Relaxed structures: Pca21 Bi2MoO6(100) on F-43m GaAs(110)

1 cell of Bi2MoO6(100) on 4 of GaAs(110), with [001] along [001]; the film is strained by +3.2% and −1.3% in the plane and +0.6% along its normal. The learned potential PET-MAD placed the film on the substrate, for up to three pairs of terminations. DFT then relaxed up to 6 Å on each side of the interface, with the rest of the substrate held and the rest of the film rigid, and the same atoms of each slab alone.

The interface (48 As, 28 Bi, 48 Ga, 14 Mo and 84 O atoms), relaxed in r2SCAN+rVV10:
222
Lattice="0 5.6497 0 -15.9798 0 0 0 0 56" pbc="T T F"
As -11.993 1.229 6.521
As -7.998 1.229 6.521
As -4.003 1.229 6.521
As -0.008 1.229 6.521
Ga -13.99 2.421 7.19
Ga -9.995 2.421 7.19
Ga -6 2.421 7.19
Ga -2.005 2.421 7.19
Ga -11.986 0.015 8.674
Ga -7.991 0.015 8.674
Ga -3.996 0.015 8.674
Ga -0.001 0.015 8.674
As -13.985 4.246 8.774
As -9.99 4.246 8.774
As -5.995 4.246 8.774
As -2 4.246 8.774
As -11.986 1.387 10.74
As -7.991 1.387 10.74
As -3.996 1.387 10.74
As -0.001 1.387 10.74
Ga -13.982 2.811 10.771
Ga -9.988 2.811 10.771
Ga -5.992 2.811 10.771
Ga -1.998 2.811 10.771
Ga -11.985 0 12.753
Ga -7.99 0 12.753
Ga -3.995 0 12.753
Ga 0 0 12.753
As -13.982 4.237 12.753
As -9.987 4.237 12.753
As -5.992 4.237 12.753
As -1.998 4.237 12.753
As -11.985 1.412 14.751
As -7.99 1.412 14.751
As -3.995 1.412 14.751
As 0 1.412 14.751
Ga -13.982 2.825 14.751
Ga -9.987 2.825 14.751
Ga -5.992 2.825 14.751
Ga -1.998 2.825 14.751
Ga -11.985 0 16.748
Ga -7.99 0 16.748
Ga -3.995 0 16.748
Ga 0 0 16.748
As -13.982 4.237 16.748
As -9.987 4.237 16.748
As -5.992 4.237 16.748
As -1.998 4.237 16.748
As -11.985 1.412 18.745
As -7.99 1.412 18.745
As -3.995 1.412 18.745
As 0 1.412 18.745
Ga -13.982 2.825 18.745
Ga -9.987 2.825 18.745
Ga -5.992 2.825 18.745
Ga -1.998 2.825 18.745
Ga -11.985 0 20.743
Ga -7.99 0 20.743
Ga -3.995 0 20.743
Ga 0 0 20.743
As -13.982 4.237 20.743
As -9.987 4.237 20.743
As -5.992 4.237 20.743
As -1.998 4.237 20.743
As -11.985 1.412 22.74
As -7.99 1.412 22.74
As -3.995 1.412 22.74
As 0 1.412 22.74
Ga -13.982 2.825 22.74
Ga -9.987 2.825 22.74
Ga -5.992 2.825 22.74
Ga -1.998 2.825 22.74
Ga -12.001 0.01 24.728
As -10.004 4.242 24.727
As -5.978 4.222 24.741
Ga -8 5.621 24.71
Ga -3.982 5.633 24.737
Ga -0.008 5.645 24.746
As -13.993 4.234 24.753
As -2.006 4.209 24.764
As -8.012 1.435 26.651
As -0.026 1.425 26.735
As -11.99 1.467 26.679
Ga -5.988 2.75 26.705
As -3.991 1.321 26.794
Ga -14.007 2.846 26.789
Ga -2.017 2.812 26.8
Ga -9.994 2.883 26.765
Ga -11.972 5.567 28.539
Ga -8.046 5.602 28.538
Ga -0.048 5.558 28.628
As -6.121 4.061 28.738
Ga -3.965 5.349 28.668
As -14.002 4.197 28.844
As -9.995 4.157 28.843
As -1.928 3.984 28.927
O -11.889 1.284 29.953
O -7.893 0.894 30.205
O -3.869 0.714 30.411
O -15.939 0.791 30.361
Bi -6.462 2.379 31.13
Mo -11.918 2.061 31.544
O -5.511 4.503 31.478
Bi -1.203 2.144 31.64
O -11.961 3.792 31.581
Bi -14.579 5.268 31.598
Bi -9.081 5.34 31.592
Mo -3.926 5.228 31.824
O -13.696 1.696 31.903
O -10.128 1.73 31.964
O -2.185 4.791 31.972
O -7.835 3.474 32.482
O -15.883 3.487 32.797
O -3.955 3.192 32.851
O -15.913 0.71 33.014
O -7.803 0.715 33.058
O -4.248 0.488 33.291
O -11.94 1.024 33.398
O -10.22 4.564 33.739
Bi -8.97 2.39 34
O -2.082 1.703 34.095
O -13.453 4.533 34.205
Bi -14.686 2.322 34.293
Bi -1.188 5.192 34.312
Mo -3.814 2.34 34.385
Mo -11.777 5.194 34.376
Bi -6.563 5.291 34.516
O -5.57 1.967 34.81
O -3.488 3.68 35.495
O -11.539 3.253 35.57
O -7.829 3.673 35.553
O -15.878 0.728 35.686
O -15.843 3.602 35.712
O -7.834 0.845 35.804
O -11.533 0.361 35.911
O -3.554 0.838 36.036
O -13.577 1.793 36.739
O -5.562 4.714 36.712
Bi -6.596 2.47 36.975
Bi -14.583 5.237 36.984
Mo -11.838 2.338 37.052
Bi -1.085 2.431 37.21
Mo -3.827 5.156 37.15
Bi -9.071 5.311 37.226
O -2.083 4.603 37.422
O -10.115 1.865 37.505
O -12.181 3.641 38.185
O -4.134 3.151 38.262
O -15.807 0.774 38.419
O -7.812 3.673 38.407
O -7.806 0.847 38.542
O -15.805 3.61 38.532
O -4.12 0.324 38.698
O -12.188 0.817 38.762
O -10.12 4.688 39.441
O -2.094 1.777 39.538
Bi -9.075 2.489 39.722
Bi -1.088 5.257 39.748
Mo -3.836 2.33 39.807
Mo -11.845 5.163 39.894
Bi -14.581 2.416 39.963
Bi -6.587 5.3 39.985
O -5.574 1.886 40.242
O -13.586 4.622 40.204
O -3.567 3.665 40.919
O -11.524 3.19 41.037
O -15.847 0.79 41.167
O -7.864 3.682 41.164
O -7.863 0.865 41.294
O -15.848 3.609 41.292
O -11.533 0.361 41.418
O -3.554 0.838 41.543
O -13.577 1.793 42.246
O -5.562 4.714 42.219
Bi -6.596 2.47 42.481
Bi -14.583 5.237 42.491
Mo -11.838 2.338 42.559
Bi -1.085 2.431 42.717
Mo -3.827 5.156 42.657
Bi -9.071 5.311 42.733
O -2.083 4.603 42.929
O -10.115 1.865 43.011
O -12.181 3.641 43.692
O -4.134 3.151 43.769
O -15.807 0.774 43.926
O -7.812 3.673 43.914
O -12.213 0.764 44.149
O -7.793 0.88 44.075
O -15.807 3.582 44.068
O -4.163 0.335 44.19
O -2.046 1.777 44.877
O -10.101 4.755 44.947
Bi -9.114 2.536 45.19
Mo -3.786 2.318 45.302
Mo -11.887 5.138 45.324
Bi -1.137 5.351 45.294
Bi -14.68 2.391 45.47
Bi -6.579 5.518 45.586
O -13.609 4.538 45.678
O -5.484 1.863 45.92
O -3.397 3.635 46.348
O -11.391 3.224 46.541
O -15.801 0.79 46.739
O -7.949 3.757 46.671
O -11.717 0.428 46.789
O -3.189 0.724 46.878
O -15.86 3.632 46.879
O -7.945 0.908 46.967
O -5.44 4.629 47.819
Bi -14.361 5.272 47.865
Bi -9.341 5.224 47.965
O -13.518 1.929 48.201
Mo -11.795 2.523 48.161
Mo -3.799 5.357 48.197
Bi -6.832 2.943 48.285
Bi -0.745 3.014 48.721
O -10.408 1.601 48.804
O -2.526 4.247 48.837
O -11.85 3.952 49.122
O -7.993 4.328 49.313
O -4.126 0.81 49.448
O -15.687 4.617 49.414

The strained slab of Pca21 Bi2MoO6(100) alone (28 Bi, 14 Mo and 84 O atoms), relaxed in r2SCAN+rVV10:
126
Lattice="0 5.6497 0 -15.9798 0 0 0 0 33.6" pbc="T T F"
O -0.027 1.822 7.237
O -11.584 3.608 7.203
O -7.698 1.554 7.35
O -3.88 1.122 7.519
O -13.201 1.415 7.811
Bi -14.994 0.2 7.908
O -5.346 4.441 7.892
Bi -8.841 0.134 8.339
O -2.184 4.731 8.346
Mo -11.912 2.505 8.45
Mo -3.901 5.337 8.468
Bi -6.344 2.411 8.705
O -10.269 1.766 8.808
Bi -1.347 2.475 8.786
O -7.735 3.74 9.709
O -15.812 0.812 9.772
O -3.934 3.224 9.825
O -12.488 3.538 9.772
O -15.875 3.639 9.878
O -7.758 0.928 9.985
O -4.216 0.369 10.108
O -12.323 0.815 10.277
O -10.212 4.698 10.7
O -2.066 1.736 11.018
Bi -9.106 2.706 11.069
Bi -1.016 5.234 11.185
Mo -3.8 2.323 11.318
Bi -14.572 2.529 11.333
Mo -11.905 5.154 11.324
Bi -6.578 5.364 11.458
O -5.597 1.942 11.641
O -13.63 4.587 11.775
O -11.478 3.202 12.484
O -3.514 3.63 12.463
O -15.854 0.761 12.575
O -7.887 3.724 12.566
O -7.867 0.885 12.746
O -15.91 3.63 12.686
O -11.546 0.361 12.842
O -3.568 0.839 12.968
O -5.576 4.714 13.644
O -13.591 1.793 13.671
Bi -6.609 2.47 13.906
Bi -14.597 5.238 13.916
Mo -11.851 2.338 13.984
Bi -1.099 2.431 14.142
Mo -3.84 5.156 14.082
Bi -9.085 5.312 14.158
O -10.128 1.865 14.436
O -2.096 4.603 14.354
O -12.195 3.642 15.116
O -4.148 3.152 15.194
O -7.825 3.673 15.339
O -15.821 0.774 15.351
O -7.819 0.847 15.473
O -15.819 3.61 15.464
O -4.134 0.324 15.629
O -12.201 0.817 15.693
O -10.133 4.689 16.372
O -2.107 1.778 16.47
Mo -3.85 2.331 16.739
Bi -9.089 2.489 16.653
Bi -1.102 5.257 16.679
Mo -11.858 5.163 16.825
Bi -14.595 2.416 16.895
Bi -6.601 5.301 16.917
O -13.599 4.622 17.136
O -5.587 1.887 17.173
O -3.58 3.665 17.85
O -11.538 3.19 17.968
O -15.86 0.79 18.099
O -7.877 3.682 18.095
O -7.876 0.866 18.226
O -15.861 3.61 18.223
O -11.546 0.361 18.349
O -3.568 0.839 18.475
O -13.591 1.793 19.177
O -5.576 4.714 19.151
Bi -6.609 2.47 19.413
Bi -14.597 5.238 19.423
Mo -11.851 2.338 19.49
Bi -1.099 2.431 19.649
Mo -3.84 5.156 19.589
Bi -9.085 5.312 19.665
O -10.128 1.865 19.943
O -2.096 4.603 19.86
O -12.195 3.642 20.623
O -4.148 3.152 20.701
O -7.825 3.673 20.846
O -15.821 0.774 20.858
O -7.806 0.881 21.007
O -15.82 3.582 20.999
O -4.177 0.335 21.122
O -12.226 0.764 21.081
O -2.06 1.777 21.809
O -10.115 4.755 21.878
Bi -9.127 2.536 22.122
Mo -3.8 2.318 22.234
Bi -1.15 5.352 22.226
Mo -11.9 5.138 22.256
Bi -14.694 2.392 22.401
Bi -6.592 5.518 22.517
O -13.623 4.539 22.61
O -5.497 1.864 22.852
O -3.41 3.635 23.28
O -11.405 3.225 23.472
O -7.963 3.757 23.603
O -11.73 0.429 23.721
O -15.814 0.79 23.67
O -3.203 0.725 23.81
O -15.874 3.632 23.81
O -7.958 0.909 23.899
O -5.454 4.629 24.75
Bi -14.374 5.272 24.797
Bi -9.355 5.224 24.896
O -13.531 1.929 25.132
Mo -11.808 2.523 25.092
Mo -3.812 5.357 25.129
Bi -6.845 2.943 25.216
O -10.421 1.601 25.736
Bi -0.758 3.015 25.652
O -2.54 4.247 25.768
O -11.863 3.953 26.054
O -8.007 4.329 26.245
O -15.701 4.617 26.345
O -4.139 0.811 26.379

The interface (48 As, 28 Bi, 48 Ga, 14 Mo and 84 O atoms), relaxed in r2SCAN+rVV10:
222
Lattice="0 5.6497 0 -15.9798 0 0 0 0 57.6" pbc="T T F"
As -11.993 1.229 7.189
As -7.998 1.229 7.189
As -4.003 1.229 7.189
As -0.008 1.229 7.189
Ga -13.99 2.421 7.859
Ga -9.995 2.421 7.859
Ga -6 2.421 7.859
Ga -2.005 2.421 7.859
Ga -11.986 0.015 9.343
Ga -7.991 0.015 9.343
Ga -3.996 0.015 9.343
Ga -0.001 0.015 9.343
As -13.985 4.246 9.443
As -9.99 4.246 9.443
As -5.995 4.246 9.443
As -2 4.246 9.443
As -11.986 1.387 11.409
As -7.991 1.387 11.409
As -3.996 1.387 11.409
As -0.001 1.387 11.409
Ga -13.982 2.811 11.44
Ga -9.988 2.811 11.44
Ga -5.992 2.811 11.44
Ga -1.998 2.811 11.44
Ga -11.985 0 13.422
Ga -7.99 0 13.422
Ga -3.995 0 13.422
Ga 0 0 13.422
As -13.982 4.237 13.422
As -9.987 4.237 13.422
As -5.992 4.237 13.422
As -1.998 4.237 13.422
As -11.985 1.412 15.42
As -7.99 1.412 15.42
As -3.995 1.412 15.42
As 0 1.412 15.42
Ga -13.982 2.825 15.42
Ga -9.987 2.825 15.42
Ga -5.992 2.825 15.42
Ga -1.998 2.825 15.42
Ga -11.985 0 17.417
Ga -7.99 0 17.417
Ga -3.995 0 17.417
Ga 0 0 17.417
As -13.982 4.237 17.417
As -9.987 4.237 17.417
As -5.992 4.237 17.417
As -1.998 4.237 17.417
As -11.985 1.412 19.415
As -7.99 1.412 19.415
As -3.995 1.412 19.415
As 0 1.412 19.415
Ga -13.982 2.825 19.415
Ga -9.987 2.825 19.415
Ga -5.992 2.825 19.415
Ga -1.998 2.825 19.415
Ga -11.985 0 21.412
Ga -7.99 0 21.412
Ga -3.995 0 21.412
Ga 0 0 21.412
As -13.982 4.237 21.412
As -9.987 4.237 21.412
As -5.992 4.237 21.412
As -1.998 4.237 21.412
As -11.985 1.412 23.409
As -7.99 1.412 23.409
As -3.995 1.412 23.409
As 0 1.412 23.409
Ga -13.982 2.825 23.409
Ga -9.987 2.825 23.409
Ga -5.992 2.825 23.409
Ga -1.998 2.825 23.409
Ga -3.987 0.035 25.436
Ga -0.031 0.024 25.417
As -9.974 4.246 25.377
As -2.005 4.238 25.443
As -14.005 4.256 25.388
As -5.969 4.252 25.407
Ga -11.993 5.641 25.415
Ga -7.951 5.646 25.391
Ga -9.955 2.719 27.279
As -12.009 1.429 27.418
As -7.9 1.443 27.358
As -4.037 1.492 27.422
As -0.018 1.466 27.43
Ga -13.982 2.863 27.384
Ga -2.052 2.882 27.512
Ga -5.963 2.973 27.496
Ga -0.011 5.288 29.035
As -9.919 4.223 29.136
Ga -12.021 5.437 29.231
Ga -7.862 5.561 29.23
Ga -4.063 0.096 29.404
As -13.975 4.034 29.504
As -5.931 4.16 29.636
As -2.111 4.253 29.59
O -8.037 0.952 30.877
O -3.912 1.068 31.089
O -11.675 5.529 31.221
Bi -10.892 3.512 31.598
O -15.876 4.53 31.841
O -1.245 2.111 31.868
O -9.08 4.422 32.21
Bi -2.422 0.177 32.318
Mo -7.955 0.167 32.48
Bi -4.998 2.623 32.559
O -14.179 2.49 32.674
Mo -15.902 3.018 32.678
O -6.228 5.581 32.747
Bi -13.223 0.156 32.792
O -8.518 1.417 33.58
O -3.75 4.069 33.631
O -0.172 0.898 33.85
O -3.726 1.295 33.791
O -11.881 4.293 33.753
O -11.893 1.371 33.939
O -0.341 3.62 34.323
O -7.951 4.328 34.359
O -6.15 2.273 34.67
O -14.152 5.108 34.933
Bi -5.107 0.201 35.141
Bi -13.014 2.987 35.106
Mo -15.88 0.001 35.325
Bi -10.643 0.162 35.317
Mo -7.864 2.879 35.306
Bi -2.616 3.065 35.382
O -9.594 2.422 35.65
O -1.679 5.237 35.726
O -7.492 0.897 36.468
O -15.538 1.301 36.459
O -11.83 4.14 36.546
O -3.945 1.357 36.587
O -11.872 1.318 36.699
O -3.95 4.228 36.659
O -7.545 3.698 36.838
O -15.546 4.176 36.964
O -1.575 2.401 37.639
O -9.59 5.13 37.666
Bi -2.608 0.157 37.902
Bi -10.596 2.925 37.911
Mo -7.85 0.026 37.979
Bi -13.077 0.119 38.138
Mo -15.819 2.843 38.078
Bi -5.084 2.999 38.154
O -14.075 2.291 38.349
O -6.128 5.202 38.432
O -8.194 1.329 39.112
O -0.147 0.839 39.19
O -3.825 1.36 39.334
O -11.82 4.111 39.346
O -11.818 1.298 39.459
O -3.818 4.184 39.469
O -0.133 3.661 39.625
O -8.2 4.154 39.689
O -6.132 2.376 40.368
O -14.086 5.114 40.465
Bi -5.088 0.176 40.649
Mo -15.829 0.018 40.735
Bi -13.08 2.944 40.675
Mo -7.857 2.85 40.821
Bi -10.594 0.104 40.891
Bi -2.6 2.988 40.913
O -9.598 2.309 41.131
O -1.586 5.224 41.169
O -15.559 1.353 41.846
O -7.537 0.877 41.964
O -3.876 1.369 42.091
O -11.859 4.127 42.095
O -11.86 1.297 42.219
O -3.875 4.202 42.221
O -7.545 3.698 42.345
O -15.546 4.176 42.471
O -1.575 2.401 43.146
O -9.59 5.13 43.173
Bi -2.608 0.157 43.409
Bi -10.596 2.925 43.418
Mo -7.85 0.026 43.486
Bi -13.077 0.119 43.644
Mo -15.819 2.843 43.584
Bi -5.084 2.999 43.66
O -14.075 2.291 43.856
O -6.128 5.202 43.939
O -8.194 1.329 44.619
O -0.147 0.839 44.696
O -3.825 1.36 44.841
O -11.82 4.111 44.853
O -11.815 1.287 44.99
O -3.809 4.168 44.994
O -0.142 3.663 45.119
O -8.213 4.116 45.178
O -6.088 2.396 45.793
O -14.033 5.177 45.801
Bi -5.138 0.233 46.153
Bi -13.176 3.047 46.182
Mo -15.8 5.626 46.218
Mo -7.803 2.845 46.334
Bi -10.716 0.069 46.41
Bi -2.679 2.959 46.441
O -9.519 2.244 46.779
O -1.548 5.107 46.755
O -15.557 1.275 47.332
O -7.309 0.915 47.463
O -11.891 4.136 47.644
O -3.897 1.362 47.681
O -15.174 4.081 47.729
O -11.935 1.345 47.782
O -7.401 3.767 47.762
O -3.948 4.228 47.764
Bi -2.583 0.086 48.823
O -1.55 2.718 48.834
Bi -10.551 2.887 48.827
O -9.566 5.354 48.888
Mo -7.898 0.336 49.05
Mo -15.841 3.219 49.143
Bi -13.01 0.652 49.547
Bi -5.126 3.555 49.495
O -14.686 1.976 49.787
O -6.655 5.029 49.949
O -8.082 1.784 49.957
O -15.954 4.448 50.326
O -3.884 4.947 50.319
O -11.871 2.128 50.353

The strained slab of Pca21 Bi2MoO6(100) alone (28 Bi, 14 Mo and 84 O atoms), relaxed in r2SCAN+rVV10:
126
Lattice="0 5.6497 0 -15.9798 0 0 0 0 33.6" pbc="T T F"
O -7.707 1.756 7.25
O -11.824 5.142 7.243
O -3.839 2.249 7.252
O -15.605 4.76 7.615
O -1.064 2.364 7.652
O -9.003 4.948 7.798
Bi -10.701 3.652 8.018
Bi -2.589 0.885 8.075
Mo -7.826 0.531 8.431
Mo -15.771 3.312 8.519
O -14.094 2.691 8.649
O -6.134 0.027 8.726
Bi -5.117 3.089 8.746
Bi -13.142 0.246 8.768
O -0.234 1.077 9.802
O -3.715 1.574 9.823
O -11.726 4.336 9.811
O -8.465 1.402 9.854
O -11.781 1.483 9.918
O -3.783 4.349 9.88
O -0.35 3.883 10.12
O -8.122 4.257 10.236
O -6.129 2.449 10.794
O -14.136 5.218 10.841
Bi -4.989 0.303 11.145
Mo -15.865 0.172 11.249
Bi -12.955 3.065 11.18
Mo -7.861 2.962 11.348
Bi -10.507 0.371 11.388
Bi -2.554 3.216 11.418
O -9.614 2.489 11.78
O -1.609 5.384 11.76
O -15.476 1.462 12.391
O -7.489 1.027 12.494
O -3.862 1.506 12.592
O -11.837 4.269 12.592
O -11.877 1.468 12.699
O -3.897 4.373 12.703
O -7.523 3.843 12.857
O -15.524 4.32 12.982
O -1.553 2.546 13.658
O -9.568 5.275 13.685
Bi -2.586 0.302 13.92
Bi -10.574 3.069 13.93
Mo -7.828 0.17 13.998
Mo -15.797 2.988 14.096
Bi -13.055 0.263 14.156
Bi -5.062 3.143 14.172
O -14.053 2.435 14.368
O -6.105 5.347 14.45
O -8.172 1.474 15.13
O -0.125 0.984 15.208
O -3.802 1.505 15.353
O -11.798 4.255 15.365
O -11.796 1.442 15.478
O -3.796 4.329 15.487
O -0.111 3.806 15.643
O -8.178 4.299 15.707
O -6.11 2.521 16.386
O -14.064 5.259 16.484
Bi -5.066 0.321 16.667
Bi -13.058 3.089 16.693
Mo -15.806 0.163 16.753
Mo -7.835 2.995 16.839
Bi -10.572 0.248 16.909
Bi -2.578 3.132 16.931
O -9.576 2.454 17.15
O -1.564 5.368 17.187
O -15.537 1.497 17.864
O -7.515 1.022 17.982
O -3.854 1.514 18.109
O -11.837 4.271 18.113
O -11.838 1.442 18.237
O -3.853 4.347 18.239
O -7.523 3.843 18.363
O -15.524 4.32 18.489
O -1.553 2.546 19.165
O -9.568 5.275 19.192
Bi -2.586 0.302 19.427
Bi -10.574 3.069 19.437
Mo -7.828 0.17 19.504
Mo -15.797 2.988 19.603
Bi -13.055 0.263 19.663
Bi -5.062 3.143 19.679
O -14.053 2.435 19.874
O -6.105 5.347 19.957
O -8.172 1.474 20.637
O -0.125 0.984 20.715
O -3.802 1.505 20.86
O -11.798 4.255 20.871
O -11.793 1.432 21.008
O -3.787 4.312 21.012
O -0.12 3.807 21.137
O -8.191 4.26 21.197
O -6.066 2.54 21.811
O -14.011 5.322 21.82
Mo -15.778 0.121 22.236
Bi -5.116 0.378 22.172
Bi -13.154 3.191 22.2
Bi -10.694 0.213 22.429
Mo -7.781 2.989 22.352
Bi -2.656 3.104 22.46
O -9.496 2.388 22.797
O -1.526 5.252 22.773
O -15.535 1.42 23.35
O -7.287 1.06 23.481
O -3.874 1.506 23.699
O -15.152 4.225 23.748
O -11.869 4.281 23.662
O -11.913 1.489 23.8
O -7.379 3.911 23.78
O -3.926 4.372 23.782
Bi -2.561 0.23 24.841
Bi -10.529 3.031 24.845
O -1.528 2.863 24.853
O -9.544 5.498 24.906
Mo -7.876 0.48 25.068
Mo -15.819 3.363 25.161
Bi -5.104 3.7 25.513
Bi -12.988 0.796 25.566
O -14.664 2.12 25.806
O -8.06 1.929 25.975
O -6.633 5.173 25.967
O -15.932 4.593 26.344
O -3.862 5.091 26.337
O -11.849 2.273 26.372

The interface (48 As, 28 Bi, 48 Ga, 14 Mo and 84 O atoms), relaxed in r2SCAN+rVV10:
222
Lattice="0 5.6497 0 -15.9798 0 0 0 0 60.48" pbc="T T F"
As -11.993 1.229 7.906
As -7.998 1.229 7.906
As -4.003 1.229 7.906
As -0.008 1.229 7.906
Ga -13.99 2.421 8.575
Ga -9.995 2.421 8.575
Ga -6 2.421 8.575
Ga -2.005 2.421 8.575
Ga -11.986 0.015 10.06
Ga -7.991 0.015 10.06
Ga -3.996 0.015 10.06
Ga -0.001 0.015 10.06
As -13.985 4.246 10.159
As -9.99 4.246 10.159
As -5.995 4.246 10.159
As -2 4.246 10.159
As -11.986 1.387 12.125
As -7.991 1.387 12.125
As -3.996 1.387 12.125
As -0.001 1.387 12.125
Ga -13.982 2.811 12.157
Ga -9.988 2.811 12.157
Ga -5.992 2.811 12.157
Ga -1.998 2.811 12.157
Ga -11.985 0 14.139
Ga -7.99 0 14.139
Ga -3.995 0 14.139
Ga 0 0 14.139
As -13.982 4.237 14.139
As -9.987 4.237 14.139
As -5.992 4.237 14.139
As -1.998 4.237 14.139
As -11.985 1.412 16.136
As -7.99 1.412 16.136
As -3.995 1.412 16.136
As 0 1.412 16.136
Ga -13.982 2.825 16.136
Ga -9.987 2.825 16.136
Ga -5.992 2.825 16.136
Ga -1.998 2.825 16.136
Ga -11.985 0 18.134
Ga -7.99 0 18.134
Ga -3.995 0 18.134
Ga 0 0 18.134
As -13.982 4.237 18.134
As -9.987 4.237 18.134
As -5.992 4.237 18.134
As -1.998 4.237 18.134
As -11.985 1.412 20.131
As -7.99 1.412 20.131
As -3.995 1.412 20.131
As 0 1.412 20.131
Ga -13.982 2.825 20.131
Ga -9.987 2.825 20.131
Ga -5.992 2.825 20.131
Ga -1.998 2.825 20.131
Ga -11.985 0 22.129
Ga -7.99 0 22.129
Ga -3.995 0 22.129
Ga 0 0 22.129
As -13.982 4.237 22.129
As -9.987 4.237 22.129
As -5.992 4.237 22.129
As -1.998 4.237 22.129
As -11.985 1.412 24.126
As -7.99 1.412 24.126
As -3.995 1.412 24.126
As 0 1.412 24.126
Ga -13.982 2.825 24.126
Ga -9.987 2.825 24.126
Ga -5.992 2.825 24.126
Ga -1.998 2.825 24.126
Ga -3.995 0.02 26.128
As -9.998 4.248 26.096
As -5.967 4.219 26.14
Ga -12.008 5.643 26.125
Ga -7.962 5.611 26.068
Ga -0.002 5.64 26.118
As -13.992 4.204 26.157
As -2.002 4.235 26.153
As -7.973 1.426 27.987
Ga -9.968 2.783 28.044
As -11.964 1.377 28.141
As -0.012 1.429 28.133
As -4.003 1.489 28.134
Ga -13.947 2.793 28.193
Ga -6.037 2.893 28.221
Ga -1.994 2.89 28.225
Ga -3.945 5.348 29.742
Ga -0.105 5.305 29.771
Ga -8.208 5.552 29.823
Ga -11.861 5.372 29.947
As -9.95 3.898 30.145
As -14.002 4.165 30.226
As -6.061 4.321 30.248
As -2.038 4.051 30.44
O -8.981 1.129 31.168
O -11.558 0.283 31.767
Mo -9.867 0.434 32.571
Bi -12.632 3.327 32.691
Bi -7.105 3.223 32.848
O -8.341 5.301 33.178
O -10.262 1.727 33.675
O -10.611 4.467 33.78
O -13.742 4.686 33.828
O -5.806 1.839 33.873
O -13.792 2.011 33.871
O -5.865 4.524 33.946
O -2.046 2.122 34.258
O -0.462 5.479 34.445
O -8.279 2.874 34.817
Bi -15.174 3.56 35.046
Bi -6.891 0.46 35.145
Mo -1.827 0.698 35.215
Mo -9.949 3.483 35.199
Bi -12.792 0.66 35.278
Bi -4.565 3.304 35.285
O -3.479 0.007 35.357
O -11.556 2.852 35.681
O -9.545 4.75 36.322
O -1.489 4.23 36.496
O -14.013 4.712 36.51
O -5.779 1.79 36.565
O -14.01 1.904 36.613
O -5.786 4.622 36.653
O -1.358 1.385 36.82
O -9.521 1.898 36.963
O -11.561 0.087 37.621
O -3.549 2.756 37.61
Bi -4.551 0.655 37.932
Bi -12.693 3.523 37.876
Mo -1.839 3.357 37.957
Mo -9.833 0.552 38.052
Bi -15.169 0.754 38.143
Bi -7.064 3.51 38.115
O -8.061 5.635 38.333
O -0.113 2.897 38.415
O -2.179 4.673 39.095
O -10.112 4.183 39.173
O -5.805 1.806 39.33
O -13.79 4.704 39.318
O -5.803 4.642 39.443
O -13.784 1.879 39.452
O -10.098 1.356 39.608
O -2.186 1.849 39.672
O -0.118 0.071 40.351
O -8.071 2.809 40.449
Bi -15.053 3.521 40.632
Bi -7.066 0.639 40.658
Mo -9.814 3.362 40.718
Mo -1.843 0.545 40.804
Bi -12.565 0.682 40.896
Bi -4.579 3.448 40.874
O -3.584 0.004 41.115
O -11.552 2.918 41.152
O -9.545 4.697 41.829
O -1.522 4.222 41.947
O -5.845 1.821 42.078
O -13.842 4.714 42.074
O -13.84 1.897 42.205
O -5.846 4.641 42.202
O -1.531 1.393 42.328
O -9.532 1.87 42.454
O -11.54 0.096 43.13
O -3.575 2.825 43.157
Bi -4.582 0.619 43.402
Bi -12.573 3.501 43.392
Mo -1.836 3.37 43.469
Mo -9.805 0.538 43.568
Bi -15.049 0.693 43.644
Bi -7.063 3.463 43.628
O -8.061 5.635 43.839
O -0.113 2.897 43.922
O -2.179 4.673 44.602
O -10.112 4.183 44.68
O -5.805 1.806 44.837
O -13.79 4.704 44.825
O -5.803 4.642 44.95
O -13.784 1.879 44.959
O -10.098 1.356 45.115
O -2.186 1.849 45.179
O -0.118 0.071 45.858
O -8.071 2.809 45.956
Bi -15.053 3.521 46.139
Bi -7.066 0.639 46.165
Mo -9.814 3.362 46.225
Mo -1.819 0.535 46.321
Bi -12.701 0.632 46.401
Bi -4.55 3.472 46.378
O -11.5 2.903 46.713
O -3.549 5.59 46.712
O -1.365 4.182 47.39
O -9.404 4.655 47.393
O -5.825 1.803 47.616
O -13.969 4.736 47.627
O -5.82 4.61 47.725
O -1.441 1.39 47.788
O -13.964 1.853 47.771
O -9.462 1.775 47.985
O -11.56 5.631 48.353
O -3.48 2.788 48.821
Mo -9.952 0.447 49
Bi -4.559 0.539 48.969
Mo -1.821 3.514 48.988
Bi -12.658 3.585 49.007
Bi -6.937 3.346 49.171
Bi -15.038 0.831 49.324
O -8.285 5.635 49.749
O -0.415 2.733 49.775
O -2.103 4.938 49.926
O -10.459 4.179 50.118
O -5.896 1.758 50.316
O -13.442 5.101 50.348
O -10.682 1.317 50.434
O -5.833 4.699 50.434
O -13.676 2.071 50.595
Bi -7.079 0.453 51.465
O -8.348 2.592 51.474
Bi -12.419 0.803 51.665
Mo -9.87 3.523 51.699
O -11.213 2.784 52.575
O -9.438 4.953 52.574
